Relaxed structures: amorphous Ga20S44Se36

A learned potential made each cell by melting and quenching, and DFT then relaxed it at 0 K.

A cell of the glass, with its volume free (Ga20S44Se36), relaxed in r2SCAN+rVV10:
100
Lattice="13.9114 0 0 0 13.9114 0 0 0 13.9114" pbc="T T T"
Se 0.606 10.697 0.297
Se 3.817 1.664 0.36
S 7.248 0.021 0.623
Ga 0.134 1.147 0.552
S 1.659 8.842 0.928
Se 0.137 7.259 1.015
Se 3.447 5.37 1.428
S 2.224 0.699 1.5
Se 8.497 4.121 1.553
Se 11.017 10.308 1.597
Se 12.222 0.595 2
Se 4.997 8.521 2.027
S 11.78 4.599 2.066
S 0.76 11.872 2.133
S 10.049 5.474 2.601
Se 6.875 7.426 2.63
Se 9.429 11.638 2.568
Se 4.953 4.047 2.67
S 8.799 2.366 2.828
Ga 11.15 2.506 2.837
S 5.554 10.697 2.822
S 3.915 11.685 3.343
Se 13.593 10.781 3.744
S 0.709 1.292 4.138
S 1.286 5.653 4.13
Se 8.414 10.321 4.228
Se 1.09 7.911 4.461
S 4.305 4.456 4.745
S 4.492 6.495 5.017
Se 6.593 7.032 5.03
S 11.371 2.848 5.146
S 2.409 1.808 5.171
Se 3.119 10.594 5.221
Se 8.826 13.827 5.231
Se 6.54 0.23 5.276
S 0.039 4.701 5.311
Se 1.083 11.734 5.44
Ga 12.939 1.238 5.696
Se 10.316 10.494 5.669
Se 13.275 8.068 6.012
S 12.005 13.145 6.056
Se 7.841 3.644 6.215
Ga 9.594 1.982 6.33
Se 6.177 2.121 6.624
Ga 1.528 3.339 6.599
S 9.952 8.919 7.117
S 13.714 2.22 7.643
Se 6.356 10.494 7.681
Se 2.81 4.827 7.838
S 0.323 7.262 7.84
S 3.736 0.559 7.892
S 2.16 13.163 8.061
Ga 11.184 13.573 8.13
Se 3.07 9.664 8.177
S 10.266 1.673 8.416
Se 6.135 6.621 8.388
Ga 8.548 10.117 8.467
S 12.166 4.629 8.671
S 10.631 5.901 8.687
S 9.272 12.332 8.749
Ga 5.212 8.739 8.863
Ga 0.634 0.605 9.029
Se 1.061 8.888 9.095
S 5.158 13.566 9.067
S 12.874 13.058 9.636
S 5.308 3.349 9.849
Ga 2.95 3.649 9.854
S 9.352 5.146 10.145
S 13.525 5.117 10.226
Ga 7.706 6.712 10.161
S 8.729 8.871 10.44
Ga 5.682 1.258 10.603
S 1.579 1.957 10.675
Ga 8.793 13.034 10.9
S 7.95 1.325 10.956
S 6.764 11.991 11.194
S 4.981 8.874 11.307
S 11.61 2.171 11.429
Ga 13.589 3.178 11.466
Se 3.661 10.712 11.561
Ga 7.079 9.794 11.74
Ga 12.188 0.005 11.752
Ga 5.531 4.617 11.841
Se 3.096 5.164 11.792
Se 11.552 6.537 12.125
S 4.201 0.439 12.216
S 6.807 6.408 12.197
Se 0.009 6.952 12.597
Se 10.331 12.724 12.627
S 0.217 13.539 12.809
Ga 7.799 1.797 13.231
Ga 5.841 12.889 13.169
Se 10.013 9.499 13.375
S 6.014 3.233 13.546
Se 9.742 3.275 13.575
S 0.3 3.396 13.741
Ga 2.564 3.803 13.723
S 10.491 7.27 13.833
Se 4.359 11.094 13.78
S 7.902 9.701 13.901

A cell of the glass, with its volume free (Ga20S44Se36), relaxed in r2SCAN+rVV10:
100
Lattice="13.8873 0 0 0 13.8873 0 0 0 13.8873" pbc="T T T"
S 7.485 12.209 0.325
S 9.546 12.321 0.352
Se 1.304 8.659 0.467
S 2.746 2.27 0.602
S 13.185 9.57 0.646
Se 2.312 0.023 0.674
Se 11.578 2.483 0.826
Se 13.474 4.017 1.113
Ga 9.591 8.962 1.267
Se 2.758 10.264 1.379
S 12.452 0.629 1.507
S 7.33 4.952 1.593
S 4.129 13.439 1.784
S 10.162 11.152 1.882
Se 10.543 6.931 2.012
S 7.428 8.942 2.137
S 8.132 1.282 2.229
Ga 6.797 6.73 2.81
S 4.492 6.908 2.932
Se 0.671 3.308 2.978
Ga 8.307 3.461 2.972
Ga 13.334 1.21 3.545
Se 10.693 3.737 3.54
S 2.736 9.863 3.55
Se 6.732 0.306 3.586
Ga 3.463 0.254 3.893
S 3.658 2.504 4.038
Ga 11.428 7.719 4.081
Se 13.757 8.293 4.073
Se 4.55 8.76 4.119
Se 1.135 13.427 4.1
Ga 8.095 9.321 4.345
S 13.566 10.47 4.399
S 10.344 9.714 4.615
S 7.245 3.781 4.968
S 7.617 7.137 4.972
Se 8.139 12.978 5.238
Se 2.604 5.76 5.261
Ga 5.174 3.019 5.548
S 4.242 12.813 5.536
Se 12.231 1.102 5.627
Se 6.936 10.977 5.598
Se 10.833 4.358 5.83
S 10.993 6.571 6.056
Ga 0.404 0.19 6.357
Se 0.9 4.817 6.569
Ga 0.099 10.452 6.626
Se 4.375 5.082 6.693
Ga 6.33 6.656 6.839
Ga 8.544 3.767 6.85
Ga 10.568 9.931 6.947
S 2.278 9.88 7.105
Ga 3.822 0.319 7.179
Se 13.744 6.826 7.343
Ga 7.363 0.386 7.363
S 1.91 1.649 7.415
S 10.305 12.127 7.352
S 5.538 1.814 7.478
Se 9.283 1.695 7.709
S 12.518 9.248 7.847
S 5.262 8.402 7.874
S 0.087 12.408 7.913
S 9.119 8.504 8.014
Se 7.525 5.274 8.34
S 12.47 2.72 8.685
Se 1.695 7.658 8.672
Ga 2.095 11.49 8.73
S 6.773 12.669 8.805
Ga 8.845 11.921 9.013
S 3.629 13.131 9.209
Ga 2.156 1.028 9.677
S 8.688 9.657 9.655
Se 13.707 3.924 9.935
Se 5.71 7.813 9.927
S 10.745 6.503 10.004
Se 11.544 1.011 10.062
S 4.475 5.986 10.41
S 3.504 2.655 10.591
S 2.194 10.322 10.741
Se 1.096 6.777 10.827
Se 11.445 4.689 11.033
S 12.643 10.019 11.071
S 0.751 13.8 11.072
S 8.097 4.069 11.242
Ga 10.424 10.251 11.229
Se 9.75 12.587 11.204
S 13.024 1.046 11.632
Se 4.801 1.192 11.681
S 3.105 6.569 11.767
Se 6.91 12.295 12.044
S 7.661 5.874 12.074
Ga 9.683 6.889 12.066
S 3.16 11.538 12.054
Se 5.174 10.671 12.408
Se 7.955 2.481 12.785
S 9.242 9.013 12.846
Se 13.014 11.107 12.967
S 5.784 2.397 13.236
Se 1.42 3.192 13.166
Se 11.397 5.63 13.246

A cell of the glass, with its volume free (Ga20S44Se36), relaxed in r2SCAN+rVV10:
100
Lattice="13.7836 0 0 0 13.7836 0 0 0 13.7836" pbc="T T T"
S 2.717 4.497 0.029
S 8.002 11.782 0.242
Ga 6.857 4.425 0.303
S 12.255 2.058 0.7
Se 12.639 7.989 1.016
S 0.443 1.997 1.139
S 8.859 3.539 1.077
Se 4.304 10.9 1.133
S 6.283 0.744 1.247
Ga 11.798 13.691 1.401
Se 2.374 7.772 1.521
S 10.633 8.729 1.474
Se 0.868 11.813 1.514
S 5.109 4.484 1.703
Ga 8.231 1.573 2.1
Se 4.439 8.772 2.086
Ga 9.074 11.524 2.313
Se 3.011 12.302 2.475
S 11.006 10.411 2.619
Ga 5.423 2.503 2.706
S 13.746 4.723 2.82
S 13.457 12.997 2.893
Se 9.839 13.761 2.945
S 7.934 6.495 3.124
Ga 13.162 6.911 3.151
Ga 8.671 4.407 3.294
Se 2.059 4.829 3.448
Se 7.291 10.226 3.432
S 3.783 1.43 3.749
S 10.765 3.922 3.939
S 7.356 2.571 4.033
S 11.318 7.478 4.434
Se 1.287 7.673 4.502
Ga 7.663 7.203 5.224
S 8.364 9.545 5.165
S 0.374 9.604 5.2
S 13.163 1.606 5.41
S 5.357 7.171 5.413
Se 3.762 10.237 5.412
Se 5.564 11.964 5.362
S 1.915 4.171 5.539
Ga 10.747 5.518 5.489
S 0.964 0.421 5.719
Ga 3.556 2.557 5.661
Ga 12.415 8.516 6.142
S 11.115 12.928 6.211
S 5.419 3.611 6.52
S 4.688 8.702 6.596
S 12.695 11.794 6.589
S 8.86 5.922 6.673
S 10.079 2.571 6.865
S 12.584 5.03 6.928
Se 6.867 11.139 6.95
S 13.731 6.687 7.051
Ga 11.768 1.081 7.28
Se 2.241 1.256 7.307
Se 7.763 13.734 7.456
Se 10.78 9.287 7.679
Se 2.904 5.661 7.955
S 8.479 2.138 8.077
S 4.697 4.266 8.301
S 1.889 11.712 8.315
Ga 13.494 12.247 8.75
Se 10.339 5.246 9.238
Se 6.562 7.011 9.216
Se 3.379 7.566 9.226
S 7.544 8.975 9.268
Se 12.727 0.62 9.362
Ga 11.055 7.711 9.375
Se 13.431 7.083 9.59
S 2.737 12.672 9.916
Ga 7.817 13.531 9.889
Se 7.98 5.356 10.035
S 9.007 1.731 10.063
Se 0.637 9.126 10.271
Se 2.843 2.861 10.381
S 9.327 11.76 10.533
Se 12.806 10.759 10.551
S 4.637 10.154 10.818
Se 0.686 2.892 11.221
Ga 8.478 9.717 11.217
S 6.042 13.43 11.254
S 10.809 4.693 11.371
Se 3.363 6.794 11.557
Se 10.43 8.297 11.641
Se 2.75 11.249 11.571
Ga 9.211 6.22 12.054
S 6.1 3.193 12.232
Se 5.146 8.619 12.19
Ga 3.816 2.908 12.589
Ga 9.732 12.688 12.613
Ga 6.915 1.049 12.767
S 9.197 1.067 12.835
Se 0.718 4.637 12.776
Se 1.828 8.1 13.059
Se 1.195 0.667 13.287
Se 11.88 12.19 13.353
S 3.336 0.804 13.51
S 7.606 6.499 13.53
Se 7.575 9.652 13.48

A cell of the glass, with its volume free (Ga20S44Se36), relaxed in r2SCAN+rVV10:
100
Lattice="13.8838 0 0 0 13.8838 0 0 0 13.8838" pbc="T T T"
Se 11.604 2.189 0.219
Se 3.731 1.832 0.534
Ga 9.716 5.786 0.541
Se 6.165 1.73 0.607
S 5.048 4.991 1.023
Se 8.887 3.74 1.342
S 4.961 8.679 1.341
S 1.3 9.565 1.3
S 0.108 5.046 1.534
Ga 6.251 6.798 1.474
Se 3.241 12.764 1.451
S 10.815 7.013 2.238
S 13.584 8.805 2.242
S 8.499 9.875 2.255
Se 1.537 11.595 2.348
S 9.071 13.572 2.424
S 1.676 5.831 2.548
Ga 6.216 10.093 2.487
Se 5.697 12.502 2.519
S 3.219 2.275 2.6
S 12.806 3.902 2.742
Ga 4.558 4.143 3.039
Se 11.723 11.355 3.17
Se 12.333 0.608 3.465
Ga 8.276 4.434 3.539
S 7.29 6.599 3.542
Ga 9.133 7.959 3.493
Ga 9.301 11.6 3.612
Se 10.011 1.056 3.817
Ga 11.449 5.416 3.831
Ga 0.759 7.519 3.822
Se 6.487 2.916 4.114
Se 5.321 8.96 4.592
S 4.967 12.879 4.577
S 3.968 5.322 4.888
Se 3.207 10.086 4.939
S 9.922 4.373 5.064
Se 12.724 10.787 5.164
Se 12.947 6.637 5.337
S 1.974 8.388 5.542
S 12.932 0.539 5.599
S 9.556 8.23 5.65
S 8.565 11.418 5.697
S 0.815 1.608 5.773
Ga 6.854 12.815 5.823
Ga 11.699 8.666 5.923
Se 0.292 3.714 5.977
Ga 5.278 3.91 6.006
S 7.731 0.993 6.435
S 6.33 9.305 6.557
S 4.099 2.297 7.058
Se 1.108 11.768 7.415
S 6.87 4.878 7.559
S 4.97 8.249 7.658
Ga 5.816 1.133 7.755
Se 5.271 12.62 7.816
S 12.23 9.043 8.115
Se 13.789 3.923 8.399
Ga 8.749 0.562 8.503
Se 10.739 1.894 8.518
Ga 6.322 6.796 8.712
Se 13.135 12.177 8.745
Se 2.571 10.609 8.855
Se 0.325 6.075 9.078
Se 12.031 7.115 9.119
Se 2.072 0.603 9.153
S 9.974 3.845 9.263
Ga 7.626 3.761 9.424
Ga 6.816 11.701 9.392
Se 9.043 12.279 9.412
Se 13.699 0.509 9.642
S 6.997 1.58 9.7
S 4.007 4.226 9.935
S 8.129 7.29 9.912
S 4.382 6.426 10.144
Se 0.872 9.576 10.311
S 5.919 10.074 10.56
Se 2.596 12.86 10.811
S 4.6 13.562 11.385
Ga 9.902 3.807 11.671
S 7.524 4.172 11.702
S 2.44 8.929 11.695
Se 10.686 9.34 11.663
Se 0.403 2.997 11.754
S 3.784 3.68 11.832
Ga 7.298 6.468 11.836
S 4.995 6.795 12.006
Ga 5.155 11.41 12.175
S 11.726 12.257 12.273
S 10.32 1.691 12.366
S 1.942 4.383 12.491
Se 11.116 5.625 12.52
Se 12.916 9.096 12.525
Se 2.977 10.704 12.941
S 10.128 11.082 12.861
Se 7.025 0.139 13.044
S 13.168 11.239 13.261
Se 13.739 1.423 13.426
S 6.768 11.905 13.719
S 8.005 7.296 13.845

A cell of the glass, with its volume free (Ga20S44Se36), relaxed in r2SCAN+rVV10:
100
Lattice="13.8728 0 0 0 13.8728 0 0 0 13.8728" pbc="T T T"
S 10.38 7.795 0.088
S 2.705 1.207 0.158
S 2.631 7.903 0.224
S 8.858 9.215 0.165
Se 0.99 6.461 0.29
Se 8.203 1.81 0.39
S 13.726 10.392 0.544
Ga 9.068 6.046 0.684
Se 9.957 11.019 0.716
Se 4.371 4.872 1.223
Se 2.683 13.223 1.266
Ga 11.496 3.46 1.38
S 7.11 6.808 1.545
Ga 1.461 9.204 1.696
S 6.451 4.865 1.867
S 5.232 1.547 2.19
S 9.625 4.472 2.306
Se 4.796 13.267 2.4
S 4.796 9.177 2.641
S 12.711 2.116 2.657
S 3.19 10.526 2.672
Se 3.288 5.316 3.3
Se 1.575 3.726 3.364
S 0.058 12.301 3.426
S 0.561 8.372 3.554
Se 11.996 11.282 3.631
Se 9.142 0.816 3.759
S 11.158 7.376 4.027
S 7.711 2.517 4.093
S 5.821 1.874 4.168
Se 9.133 9.452 4.235
S 7.439 10.96 4.316
Se 2.366 1.809 4.447
Ga 11.3 2.026 4.414
Ga 10.121 5.413 4.374
Se 5.683 9.631 4.609
Ga 1.896 9.798 4.663
S 1.153 11.931 5.105
Se 10.753 12.696 5.19
S 8.007 5.987 5.372
S 11.183 3.909 5.627
S 12.158 0.337 5.793
Ga 12.179 7.63 6.017
Ga 8.631 8.101 6.169
Se 3.163 8.561 6.208
Se 0.274 6.346 6.488
S 12.834 9.752 6.614
Se 2.223 2.479 6.739
S 5.202 4.48 7.078
Ga 7.473 4.591 7.184
S 4.709 12.046 7.223
S 8.67 2.59 7.305
S 10.359 7.361 7.583
S 7.019 9.187 7.553
Se 11.166 10.697 7.633
S 8.336 13.059 7.599
S 1.837 0.561 7.686
Ga 3.306 10.263 7.818
Ga 6.827 11.509 8.036
Se 13.227 5.124 8.244
S 1.326 11.227 8.4
Ga 7.461 1.018 8.598
Se 4.635 5.978 8.58
Ga 3.851 13.756 8.556
S 5.325 1.476 9.056
Se 10.586 8.927 9.134
Se 0.469 9.336 9.148
S 8.172 5.383 9.215
Ga 9.383 3.388 9.365
Ga 6.378 8.924 9.796
S 4.027 9.287 9.809
S 11.455 3.595 10.131
Se 13.476 6.461 10.18
S 6.831 11.178 10.345
Ga 6.18 5.597 10.44
Se 0.576 1.928 10.504
S 8.498 1.712 10.645
S 3.02 12.826 10.601
Se 1.871 6.179 10.733
Se 2.814 2.685 10.819
Se 10.932 11.94 10.866
Ga 4.604 11.209 10.965
S 13.194 12.459 11.208
S 6.637 7.559 11.488
Se 1.258 9.466 11.451
S 5.526 3.938 11.855
Ga 3.625 0.723 11.986
Se 6.009 0.311 12.147
Ga 7.537 3.097 12.338
Ga 10.898 3.978 12.265
S 8.86 5.025 12.459
Se 13.512 1.928 12.621
Se 1.82 4.805 12.613
Se 13.239 9.084 12.739
Se 9.756 12.499 12.737
Se 13.493 13.38 13.08
S 4.661 10.975 13.262
Se 10.483 1.882 13.59
Se 6.215 12.435 13.698
S 12.265 4.987 13.765

A cell of the glass, with its volume free (Ga20S44Se36), relaxed in r2SCAN+rVV10:
100
Lattice="13.8437 0 0 0 13.8437 0 0 0 13.8437" pbc="T T T"
Se 13.616 6.517 0.144
S 13.5 1.648 0.236
S 5.423 6.659 0.213
Ga 6.449 0.773 0.302
Se 9.884 2.484 0.424
Se 11.426 4.309 0.356
Se 2.059 6.081 0.401
Se 5.369 12.376 0.494
Se 8.402 13.279 0.802
S 2.306 3.95 0.955
S 5.718 8.576 0.987
Se 7.057 4.072 1.13
Se 10.737 10.712 1.107
S 5.726 2.413 1.681
S 3.916 9.122 1.755
Se 1.784 12.34 1.826
Se 11.652 12.667 1.986
S 13.733 1.269 2.197
Se 12.752 7.607 2.178
S 1.834 0.634 2.426
S 9.388 6.554 3.041
S 8.241 10.275 3.189
S 0.4 4.811 3.398
Ga 6.944 4.558 3.544
Se 3.663 7.814 3.545
S 9.887 3.357 3.641
S 0.37 6.841 3.596
S 1.216 11.237 3.628
Se 5.24 12.022 3.685
S 7.555 6.704 3.986
Ga 12.891 11.96 3.973
Se 6.352 0.205 4.078
Se 4.527 4.756 4.079
S 10.544 5.24 4.128
S 3.381 2.818 4.309
S 6.554 10.408 4.386
S 11.784 9.987 4.515
S 8.135 3.03 4.727
Ga 9.615 10.506 4.957
Se 13.51 3.729 5.192
S 12.889 13.583 5.545
Ga 4.698 1.221 5.555
Se 4.045 8.857 5.644
Se 2.944 13.523 5.882
Ga 1.867 3.524 6.041
S 9.19 12.417 6.219
Ga 4.888 4.649 6.588
Ga 12.687 9.627 6.638
Se 2.025 8.46 6.736
Se 8.662 8.926 6.691
S 12.364 7.428 6.798
S 0.974 10.41 6.76
S 5.694 2.617 7.049
S 2.806 5.356 7.002
Ga 11.306 13.103 7.025
S 9.608 5.177 7.308
S 6.342 6.247 7.422
Ga 10.308 7.411 7.617
S 1.522 2.24 7.912
Ga 9.348 10.881 7.962
Ga 2.738 0.168 8.175
Se 7.715 4.748 8.204
Se 11.726 11.013 8.382
S 10.953 0.856 8.636
S 12.375 4.865 8.581
Se 8.729 0.912 8.897
S 0.408 5.705 8.991
Se 4.971 13.666 8.961
S 4.618 8.437 9.289
Ga 1.939 3.897 9.389
Se 1.014 12.976 9.465
S 3.593 10.133 9.759
S 8.202 11.178 9.838
S 3.982 4.719 9.904
S 10.231 7.781 9.925
Se 11.523 3.996 10.397
Se 0.242 8.986 10.533
Ga 8.438 9.11 10.642
S 6.121 8.486 10.756
Se 0.185 6.695 11.005
Se 7.807 4.985 11.077
Ga 5.003 0.082 11.241
Ga 1.207 0.673 11.18
Ga 10.115 5.788 11.211
Ga 8.563 0.747 11.274
S 0.922 3.001 11.307
Se 2.28 9.674 11.47
Se 11.883 12.321 11.818
S 4.385 4.406 11.895
S 6.555 1.646 12.027
S 10.324 1.887 12.189
Ga 6.869 6.882 12.272
S 5.787 11.931 12.277
Se 8.604 12.428 12.519
Se 3.136 0.662 12.714
Ga 2.732 3.11 12.74
Se 8.47 8.555 12.954
Se 12.101 10.355 13.014
Se 13.661 13.474 12.983
S 10.253 6.073 13.5
